Tl2TeCl4IBr (I4)

This crystal was derived from Cs2TeCl4I2 (I4/m; itself a constructed crystal) by replacing Cs by Tl, then replacing 50% of the I by Br in an ordered pattern.

HSE06: hybrid DFT (VASP), gave the structure
r2SCAN: meta-GGA DFT (VASP), relaxed for itself
PET-OMat-S: machine-learned potential, relaxed for itself

Computing times, on virtual CPUs of a shared Intel Xeon server
Method | k-points | One run
HSE06 (VASP) | 2×2×2 | not given
r2SCAN (VASP) | 5×5×5 | not given
GLLB-SC (GPAW) | 5×5×5 | 2 min on 2 CPUs
MN15-L (VASP) | 5×5×5 | not given
ωB97X (VASP) | 3×3×3 | not given
PET-OMat-S | n/a | under 1 s on 1 CPU
One run is the wall time to compute the 9-atom cell from scratch, at fixed geometry with those k-points, plus any analysis of its bands, orbitals and charges, which differs between methods. Semilocal runs correct the energies, forces and stresses of HSE06 (VASP) for a coarse k-mesh, and a single run's time leaves them out.

Spin-orbit coupling is left out of the properties listed below, though the crystal holds I, Te and Tl. The formation energy's elemental references include the Br2 molecule and the I2 molecule. The HSE06 k-mesh is coarse, which can put its gap about 0.05 eV off.

data_Tl2TeCl4IBr
_symmetry_space_group_name_H-M 'I4'
_symmetry_Int_Tables_number 79
_cell_length_a 7.446
_cell_length_b 7.446
_cell_length_c 11.088
_cell_angle_alpha 90
_cell_angle_beta 90
_cell_angle_gamma 90
loop_
_atom_site_label
_atom_site_fract_x
_atom_site_fract_y
_atom_site_fract_z
Cl1 0.2036 0.3329 0.4986
Te1 0 0 0.998
Br1 0 0 0.7524
I1 0 0 0.2616
Tl1 0 0.5 0.2467

Tl has 2 Br at 3.72, 4 Cl at 3.38 to 3.41 and 2 I at 3.73 Å; Te has 1 Br at 2.72, 4 Cl at 2.53 and 1 I at 2.92 Å.

Property | HSE06 | r2SCAN | PET-OMat-S
Band gap (eV) | 2.87 | 2.30 | n/a
Formation energy (eV/atom) | −0.753 | −0.877 | −0.899
Volume per atom (Å³) | 34.15 | 32.29 | 34.98
Harmonic-mean electron mass (m_e) | n/a | 0.829 | n/a
Harmonic-mean hole mass (m_e) | n/a | 1.47 | n/a

In HSE06 the gap is indirect. ωB97X typically makes a semiconductor's gap 4.2 eV too wide. The hybrid ωB97X in the program VASP disagrees on the band gap, giving 6.79 eV.

At 0 K, PET-OMat-S finds a vibration that is very soft or unstable.